Relaxed structures: amorphous Ta52Au38Si10

A learned potential made each cell by melting and quenching, and DFT then relaxed it at 0 K.

A cell of the glass, with its volume free (38 Au, 10 Si and 52 Ta atoms), relaxed in r2SCAN:
100
Lattice="12.116 0 0 0 12.116 0 0 0 12.116" pbc="T T T"
Si 8.12 3.199 0.03
Ta 2.032 6.597 0.178
Ta 0.335 4.385 0.508
Ta 0.659 9.114 0.595
Ta 7.026 10.316 0.723
Au 1.516 1.938 0.757
Ta 7.085 7.274 0.789
Ta 9.48 8.611 0.785
Au 9.558 11.437 0.761
Au 6.994 1.074 0.943
Au 4.192 1.328 1.225
Ta 3.575 4.097 1.176
Ta 9.337 5.213 1.283
Ta 4.454 8.871 1.339
Au 0.026 11.646 1.386
Au 10.544 2.572 1.534
Ta 6.339 4.463 1.486
Ta 11.688 6.915 1.907
Au 2.714 10.996 1.954
Si 1.792 5.593 2.529
Ta 4.388 6.427 2.519
Ta 5.45 11.54 2.842
Ta 1.999 8.162 2.869
Au 7.917 2.638 3.031
Au 11.09 9.429 2.979
Ta 6.788 8.926 3.112
Si 6.921 6.229 3.193
Ta 8.253 11.591 3.19
Ta 0.371 1.38 3.327
Ta 9.185 7.387 3.262
Au 4.831 2.715 3.383
Au 2.15 3.333 3.41
Ta 11.503 4.522 3.532
Si 10.719 11.722 3.914
Ta 1.137 10.786 4.052
Ta 4.077 9.658 4.226
Ta 8.872 4.856 4.387
Ta 2.956 0.667 4.522
Ta 10.256 2.264 4.546
Au 6.527 1.136 4.905
Ta 11.649 7.298 4.879
Ta 6.196 4.413 4.958
Ta 9.153 9.485 5.125
Ta 1.741 5.498 5.22
Ta 6.673 7.361 5.471
Au 2.099 8.257 5.564
Ta 6.58 10.48 5.558
Ta 0.652 2.844 5.766
Au 9.046 0.056 5.896
Ta 3.688 3.211 5.904
Si 9.234 6.947 5.903
Au 11.929 0.307 6.125
Au 4.257 6.039 6.265
Ta 11.019 5.001 6.435
Au 11.84 9.615 6.454
Ta 2.316 10.942 6.534
Au 8.664 2.835 6.617
Ta 4.763 0.209 6.844
Au 4.459 8.975 6.868
Si 6.094 2.818 7.052
Ta 7.63 5.271 7.216
Au 2.162 1.361 7.415
Si 7.86 8.842 7.416
Au 0.712 6.854 7.577
Ta 7.432 0.63 7.939
Ta 2.058 4.294 7.859
Au 10.187 7.897 7.978
Au 9.778 10.671 8.122
Si 11.675 3.398 8.335
Ta 10.232 1.259 8.479
Au 6.234 7.302 8.538
Au 1.995 9.176 8.515
Au 6.152 10.374 8.515
Ta 4.314 2.237 8.846
Ta 5.206 4.767 8.761
Au 0.42 11.619 8.791
Au 9.73 5.35 8.976
Au 3.249 6.668 9.157
Ta 3.494 11.508 9.179
Ta 7.595 3.052 9.304
Ta 1.195 2.193 9.861
Ta 0.458 5.282 9.892
Si 0.796 7.89 10.241
Au 6.09 0.517 10.279
Au 8.56 7.812 10.342
Au 8.275 10.543 10.406
Au 11.085 9.578 10.539
Au 2.947 4.245 10.651
Ta 8.761 1.045 10.802
Ta 10.309 3.504 10.794
Ta 7.429 5.362 10.812
Au 5.787 8.755 10.838
Si 3.377 1.311 11.057
Au 3.037 8.9 11.055
Au 11.385 0.863 11.196
Ta 1.614 11.37 11.215
Ta 5.532 3.132 11.332
Ta 10.851 6.618 11.371
Ta 4.829 6.183 11.606
Au 4.492 11.127 11.896

A cell of the glass, with its volume free (38 Au, 10 Si and 52 Ta atoms), relaxed in r2SCAN:
100
Lattice="12.1091 0 0 0 12.1091 0 0 0 12.1091" pbc="T T T"
Ta 9.597 0.651 0.061
Ta 11.55 2.727 0.11
Ta 4.928 1.026 0.165
Au 2.79 11.355 0.205
Au 2.527 5.896 0.326
Si 7.352 1.655 0.373
Au 3.21 8.513 0.514
Si 1.072 9.653 0.658
Au 11.978 11.908 0.822
Au 5.317 6.199 1.064
Ta 1.881 1.695 1.183
Au 8.022 5.515 1.258
Ta 7.169 8.512 1.494
Ta 5.057 10.385 1.547
Ta 10.634 4.842 1.725
Ta 0.471 7.329 1.666
Au 9.291 10.456 1.785
Ta 8.844 2.61 2.249
Ta 1.117 4.379 2.241
Au 9.744 7.672 2.349
Ta 7.064 12.081 2.316
Au 5.974 2.551 2.535
Ta 3.693 3.884 2.521
Ta 11.431 1.899 2.839
Ta 3.887 0.574 2.876
Ta 3.368 6.818 2.901
Ta 11.843 9.781 2.864
Ta 2.68 9.76 3.03
Si 1.267 12.007 3.048
Si 5.218 8.667 3.449
Ta 6.683 6.582 3.575
Au 9.366 0.178 3.863
Au 8.912 4.992 3.907
Ta 1.777 2.347 4.024
Ta 7.583 9.719 3.99
Si 1.27 7.823 4.121
Au 11.451 6.27 4.159
Si 6.976 3.536 4.528
Si 11.731 3.833 4.645
Ta 6.908 0.953 4.848
Ta 2.026 5.357 4.843
Ta 5.098 10.881 4.769
Au 10.239 9.933 4.982
Ta 4.361 2.512 5.122
Au 11.925 0.236 5.151
Ta 9.483 2.576 5.193
Ta 8.943 7.466 5.21
Au 4.712 5.686 5.324
Ta 2.688 12.015 5.32
Ta 3.486 8.368 5.474
Au 0.971 9.804 5.629
Ta 6.299 8.215 5.942
Ta 7.399 5.246 6.452
Si 2.239 2.172 6.621
Ta 10.324 5.121 6.583
Au 11.216 7.871 6.646
Au 9.065 0.477 7.067
Ta 6.568 2.473 7.058
Au 8.607 9.74 7.141
Au 6.5 11.468 7.061
Ta 11.645 1.914 7.245
Au 0.899 4.323 7.231
Au 2.586 6.492 7.42
Ta 4.26 0.832 7.474
Ta 3.958 3.934 7.61
Au 3.858 10.135 7.557
Ta 11.21 10.896 7.613
Ta 1.577 11.96 7.916
Ta 5.388 6.567 7.968
Au 9.157 3.003 8.07
Ta 8.324 7.243 8.054
Au 1.28 8.918 8.266
Au 6.282 9.047 8.693
Ta 11.875 6.373 8.826
Ta 6.772 4.22 9.127
Ta 1.832 2.261 9.174
Au 10.61 8.807 9.304
Au 9.457 5.324 9.427
Ta 10.822 1.025 9.614
Au 11.642 3.657 9.694
Au 3.494 7.976 9.692
Au 8.931 11.181 9.665
Ta 4.727 2.414 9.788
Ta 2.054 4.928 9.79
Au 5.516 11.589 9.751
Ta 7.533 1.516 9.928
Si 3.197 0.209 10.082
Au 0.48 10.958 10.277
Au 4.585 5.467 10.372
Au 7.213 6.311 10.821
Ta 0.825 7.772 10.841
Au 8.304 8.782 10.897
Au 5.539 8.879 11.325
Ta 8.98 3.448 11.459
Ta 10.1 6.731 11.639
Si 0.162 5.336 11.732
Au 3.217 3.346 11.845
Ta 7.189 11.154 11.937
Ta 6.168 3.812 11.997
Ta 10.79 9.355 11.978

A cell of the glass, with its volume free (38 Au, 10 Si and 52 Ta atoms), relaxed in r2SCAN:
100
Lattice="12.1235 0 0 0 12.1235 0 0 0 12.1235" pbc="T T T"
Ta 0.415 8.322 0.094
Au 5.115 10.202 0.191
Au 10.432 2.713 0.412
Ta 1.187 3.476 0.518
Au 8.001 4.433 0.474
Au 5.11 4.83 0.73
Au 2.239 10.566 0.686
Au 5.145 0.771 0.913
Ta 9.905 9.546 0.94
Au 7.838 1.581 0.984
Au 5.373 7.646 1.071
Au 0.835 0.838 1.36
Si 0.639 5.973 1.39
Ta 7.499 10.926 1.482
Ta 10.027 0.181 1.761
Ta 10.342 5.065 1.803
Ta 2.559 7.888 1.804
Au 3.435 2.634 2.034
Ta 8.125 7.558 1.971
Ta 11.217 7.713 2.493
Ta 0.011 10.385 2.472
Au 2.558 5.119 2.769
Au 11.834 2.841 2.916
Au 6.171 2.98 2.889
Au 4.997 10.834 2.949
Au 7.959 5.156 3.231
Au 5.241 5.867 3.304
Ta 2.798 0.437 3.376
Au 9.044 2.568 3.417
Si 6.914 9.332 3.542
Au 2.438 9.931 3.611
Ta 9.436 9.858 3.676
Au 8 0.078 3.946
Au 12.062 5.404 3.991
Ta 4.574 8.36 4.21
Au 10.881 0.258 4.317
Au 1.819 7.29 4.445
Ta 3.87 3.339 4.584
Au 9.7 6.838 4.623
Au 5.389 0.817 4.653
Si 0.915 1.619 4.662
Au 11.582 9.014 5.046
Ta 7.121 7.302 5.128
Ta 6.325 4.457 5.435
Ta 0.998 11.22 5.506
Au 10.764 3.681 5.695
Si 8.368 3.026 5.812
Ta 1.473 3.941 5.82
Ta 3.977 6.177 5.78
Ta 3.941 10.796 5.83
Au 7.367 10.171 5.968
Ta 2.997 1.343 6.214
Si 5.462 2.178 6.648
Ta 11.707 6.666 6.551
Au 7.673 0.804 6.744
Ta 2.173 8.512 6.846
Au 9.988 11.366 6.764
Ta 5.298 8.567 6.868
Ta 11.963 1.244 6.984
Ta 9.329 8.375 7.054
Ta 8.934 5.38 7.204
Ta 4.024 4.141 7.504
Si 1.925 5.865 7.489
Au 6.123 6.051 7.642
Ta 11.774 9.477 7.847
Ta 9.731 2.339 7.947
Ta 5.485 11.746 7.899
Ta 1.971 11.736 8.066
Ta 11.777 4.504 8.234
Ta 7.062 3.353 8.273
Au 1.774 2.449 8.369
Si 3.654 9.809 8.409
Ta 8.235 10.445 8.79
Ta 3.76 6.99 8.915
Si 10.423 6.664 8.981
Ta 4.459 1.93 9.057
Ta 7.904 7.297 9.279
Ta 11.295 11.936 9.263
Ta 0.853 7.203 9.412
Au 5.746 9.292 9.541
Ta 2.223 4.534 9.862
Ta 9.178 4.406 9.984
Ta 1.328 10 9.976
Ta 5.316 4.929 10.064
Ta 11.664 2.554 10.154
Ta 10.345 9.103 10.16
Au 8.983 1.373 10.328
Au 3.805 11.58 10.323
Ta 6.581 11.959 10.604
Ta 1.653 0.984 10.828
Au 6.537 2.632 10.901
Ta 11.807 5.258 11.135
Au 3.259 8.471 11.152
Si 9.04 11.208 11.245
Au 3.717 2.866 11.499
Ta 7.582 9.042 11.503
Si 7.045 6.42 11.567
Au 11.703 11.134 11.794
Ta 2.719 5.98 11.936
Ta 9.728 6.905 11.858

A cell of the glass, with its volume free (38 Au, 10 Si and 52 Ta atoms), relaxed in r2SCAN:
100
Lattice="12.0963 0 0 0 12.0963 0 0 0 12.0963" pbc="T T T"
Ta 9.115 5.785 0.16
Ta 4.047 11.119 0.236
Si 11.076 3.496 0.489
Si 5.431 1.224 0.629
Au 2.866 5.941 0.732
Ta 4.645 3.729 0.847
Ta 2.264 8.788 1.138
Ta 11.666 10.007 1.167
Ta 0.522 1.507 1.307
Au 7.707 7.829 1.515
Au 0.141 5.449 1.603
Au 6.986 5.104 1.774
Au 5.057 8.951 1.821
Ta 9.716 1.713 1.871
Ta 10.528 7.628 1.909
Ta 8.994 10.526 1.859
Ta 7.091 2.287 2.247
Au 2.232 3.534 2.257
Ta 2.088 11.375 2.401
Ta 6.138 11.552 2.471
Ta 4.025 1.468 2.663
Ta 9.651 4.521 2.66
Au 4.721 6.446 2.904
Ta 2.064 6.859 3.149
Au 11.363 11.912 3.22
Si 0.806 9.15 3.259
Au 5.057 3.799 3.606
Si 7.584 9.344 3.699
Au 12.049 3.623 3.871
Ta 3.356 9.245 3.945
Ta 8.586 11.954 4.139
Au 11.528 6.441 4.193
Ta 8.684 6.954 4.173
Ta 10.423 9.279 4.162
Ta 1.541 1.448 4.259
Si 8.824 2.472 4.277
Si 7.554 4.576 4.439
Ta 3.782 11.928 4.723
Ta 6.293 1.372 4.8
Ta 2.47 4.696 4.82
Au 6.013 7.676 5.179
Au 5.997 10.57 5.151
Ta 1.023 10.912 5.214
Au 10.891 1.525 5.417
Ta 10.014 4.542 5.561
Si 3.564 7.095 5.562
Ta 1.074 8.199 5.645
Ta 5.43 5.08 5.902
Ta 3.932 2.548 5.955
Au 8.312 9.135 6.191
Au 10.477 11.02 6.289
Ta 1.062 2.91 6.529
Ta 7.642 3.011 6.631
Ta 10.408 7.459 6.587
Au 0.508 5.631 6.686
Si 2.516 0.541 6.792
Ta 7.948 6.024 6.8
Ta 3.384 10.027 6.791
Au 7.814 12.079 6.851
Ta 5.054 0.387 7.495
Ta 3.194 4.936 7.565
Au 5.875 9.176 7.604
Au 0.364 0.631 7.925
Au 10.338 2.766 7.946
Au 2.619 7.637 7.921
Au 0.767 9.936 7.869
Si 10.416 5.287 8.032
Ta 5.668 3.505 8.424
Au 5.417 6.459 8.49
Au 9.699 9.465 8.592
Ta 2.946 2.25 8.828
Ta 11.955 7.506 8.907
Au 10.04 0.089 9.033
Ta 7.729 1.585 9.05
Au 0.888 4.058 8.951
Au 8.228 4.427 9.216
Ta 2.698 11.685 9.449
Au 7.408 11.072 9.491
Ta 9.304 6.989 9.642
Ta 4.863 10.093 9.869
Au 6.986 8.215 10.112
Ta 5.161 1.147 10.224
Au 2.015 6.314 10.243
Ta 4.099 4.369 10.418
Au 2.343 9.097 10.442
Au 11.857 10.076 10.435
Au 11.024 4.923 10.528
Ta 0.238 1.564 10.564
Au 9.621 2.354 10.869
Ta 6.527 5.72 11.061
Au 4.518 7.627 11.333
Ta 6.985 3.106 11.528
Ta 9.419 8.994 11.524
Ta 1.489 3.866 11.587
Ta 11.744 7.431 11.643
Ta 2.878 1.555 11.908
Si 1.398 11.507 11.892
Au 10.478 12.013 11.922
Ta 7.789 0.515 12.053
Au 6.782 10.113 12.072

A cell of the glass, with its volume free (38 Au, 10 Si and 52 Ta atoms), relaxed in r2SCAN:
100
Lattice="12.1209 0 0 0 12.1209 0 0 0 12.1209" pbc="T T T"
Au 3.463 1.433 0.01
Ta 10.553 2.19 0.026
Au 6.699 8.717 0.244
Au 5.357 11.356 0.358
Au 4.877 3.695 0.516
Si 10.523 5.124 0.46
Si 0.946 9.886 0.492
Ta 8.122 0.945 0.786
Ta 1.074 5.433 0.998
Ta 8.803 7.024 1.043
Ta 4.061 8.852 1.058
Ta 2.845 11.395 1.509
Au 6.915 5.107 1.599
Au 0.758 1.126 1.768
Ta 3.663 5.911 1.787
Ta 10.784 9.328 1.941
Ta 8.217 10.506 1.938
Au 2.583 3.312 2.19
Ta 1.436 8.005 2.168
Au 8.822 3.02 2.321
Au 11.528 3.615 2.286
Ta 10.348 0.265 2.374
Au 4.765 1.444 2.685
Ta 11.075 6.487 2.683
Au 6.267 7.659 2.708
Au 5.521 10.704 2.937
Ta 0.581 10.867 3.247
Si 3.11 9.949 3.516
Au 7.552 0.655 3.599
Ta 8.905 8.326 3.723
Au 6.465 3.36 3.846
Ta 1.563 5.481 3.792
Au 8.59 5.449 3.854
Au 3.592 7.65 3.986
Si 5.249 5.643 4.052
Ta 2.668 0.417 4.205
Si 11.832 8.509 4.247
Ta 0.723 2.326 4.285
Ta 10.088 10.669 4.612
Au 10.042 1.606 4.662
Ta 3.638 3.409 4.704
Au 11.211 4.598 4.875
Au 7.292 10.42 5.099
Ta 6.881 7.315 5.461
Au 4.568 11.006 5.475
Ta 5.213 1.479 5.592
Ta 1.748 9.806 5.67
Ta 0.033 0.089 5.788
Ta 10.132 7.047 5.776
Si 9.003 4.44 6.148
Au 7.868 2.161 6.207
Au 3.507 5.895 6.157
Au 1.373 4.115 6.362
Au 6.16 4.654 6.447
Au 0.753 7.38 6.531
Au 4.258 8.467 6.569
Ta 2.202 1.431 6.7
Ta 11.247 2.493 6.966
Ta 8.701 9.026 6.971
Au 11.353 9.872 7.115
Au 9.29 12.048 7.12
Ta 3.781 3.627 7.749
Ta 11.05 5.133 7.772
Ta 8.196 6.316 7.785
Si 6.35 8.351 7.83
Au 4.153 10.916 8.063
Au 6.013 1.509 8.21
Au 1.454 11.284 8.155
Ta 7.025 10.835 8.302
Ta 8.032 3.635 8.538
Ta 1.924 5.886 8.513
Ta 10.811 7.637 8.736
Ta 2.502 8.658 8.724
Ta 4.753 6.461 8.933
Ta 11.348 0.476 8.956
Ta 1.109 3.062 8.976
Au 3.237 1.317 9.367
Ta 9.742 10.333 9.386
Au 10.452 3.155 9.633
Au 5.525 3.813 9.82
Ta 7.965 8.209 9.855
Ta 8.783 1.01 9.987
Si 7.072 5.648 10.037
Si 5.235 11.802 10.013
Ta 5.013 9.059 10.143
Au 0.283 9.619 10.173
Ta 9.541 5.777 10.295
Ta 0.163 5.317 10.474
Ta 3.076 4.619 10.674
Ta 2.905 10.659 10.839
Au 0.918 0.42 11.015
Ta 7.595 10.946 11.056
Au 6.251 1.608 11.19
Ta 2.463 7.399 11.271
Ta 8.16 3.736 11.658
Ta 5.233 6.468 11.745
Au 1.14 3.016 11.808
Ta 11.531 7.594 11.942
Si 9.332 9.215 11.88
Ta 10.525 11.475 11.919

A cell of the glass, with its volume free (38 Au, 10 Si and 52 Ta atoms), relaxed in r2SCAN:
100
Lattice="12.1018 0 0 0 12.1018 0 0 0 12.1018" pbc="T T T"
Si 0.959 5.937 0.122
Ta 6.978 1.496 0.172
Ta 2.518 8.009 0.733
Ta 6.465 10.781 0.742
Ta 1.588 3.337 0.823
Au 5.117 3.523 0.869
Au 9.281 9.238 0.864
Si 9.672 1.653 1.178
Ta 10.977 4.125 1.161
Au 1.697 0.583 1.272
Au 3.654 10.735 1.26
Ta 11.257 11.425 1.35
Ta 8.143 4.008 1.48
Ta 6.503 6.141 1.79
Ta 3.497 5.53 1.912
Ta 4.961 8.421 2.003
Ta 4.989 0.802 2.176
Au 0.068 6.836 2.313
Au 1.082 9.675 2.295
Ta 9.338 6.65 2.42
Ta 8.649 11.548 2.371
Ta 11.746 1.879 2.787
Au 7.365 1.852 2.998
Ta 7.494 8.728 3.046
Ta 3.014 2.49 3.155
Au 0.916 4.403 3.417
Ta 10.483 9.103 3.457
Si 0.995 11.839 3.524
Ta 5.639 3.929 3.566
Au 2.707 7.5 3.598
Au 9.971 4.161 3.655
Au 6.16 11.016 3.72
Au 3.362 11.542 4.106
Si 10.722 11.562 4.11
Ta 7.661 5.512 4.333
Si 3.471 4.796 4.406
Ta 5.22 6.789 4.422
Au 9.491 1.459 4.63
Au 0.749 8.776 4.906
Au 4.981 1.578 4.981
Ta 11.367 6.353 5.006
Au 1.426 1.52 5.264
Ta 8.851 7.761 5.321
Ta 8.502 10.773 5.345
Au 7.45 3.019 5.685
Ta 11.437 3.252 5.671
Ta 6.146 9.106 5.659
Au 3.385 9.221 5.803
Ta 1.655 4.881 6.092
Ta 10.788 9.787 6.378
Ta 5.127 4.396 6.49
Au 9.216 4.954 6.575
Au 11.191 0.498 6.651
Au 1.297 10.915 6.832
Au 4.018 11.745 6.905
Si 8.524 1.014 7.012
Au 6.755 6.602 6.956
Au 3.777 6.796 7.002
Au 3.281 2.542 7.171
Ta 1.169 7.445 7.233
Au 6.729 11.271 7.504
Au 5.866 1.741 7.635
Ta 11.685 5.005 7.737
Au 10.464 7.451 7.673
Au 8.212 8.953 7.724
Ta 0.795 2.481 8.064
Ta 10.225 2.53 8.532
Au 5.402 8.785 8.468
Ta 7.144 4.065 8.604
Ta 2.382 4.919 8.724
Ta 9.656 11.157 8.685
Au 2.947 9.967 8.893
Ta 0.16 9.42 8.984
Au 0.065 0.154 9.25
Ta 5.103 6.113 9.319
Au 2.79 0.592 9.404
Au 9.509 5.185 9.371
Au 7.818 1.298 9.537
Si 7.701 6.847 9.524
Ta 4.776 3.136 9.682
Au 11.974 6.714 9.923
Ta 2.442 7.574 10.166
Ta 9.689 8.674 10.153
Au 7.277 10.223 10.184
Au 5.358 0.099 10.326
Si 2.119 2.763 10.377
Ta 11.981 4.063 10.54
Si 11.19 10.731 10.937
Ta 9.226 3.053 11.154
Ta 6.745 4.951 11.232
Ta 4.591 9.366 11.161
Ta 3.224 4.955 11.283
Ta 1.679 10.476 11.399
Ta 9.053 11.907 11.543
Ta 11.741 1.529 11.613
Ta 9.431 6.204 11.848
Ta 7.066 7.988 11.834
Ta 3.743 1.497 11.949
Si 4.749 6.884 11.943
Ta 11.884 8.489 12.067
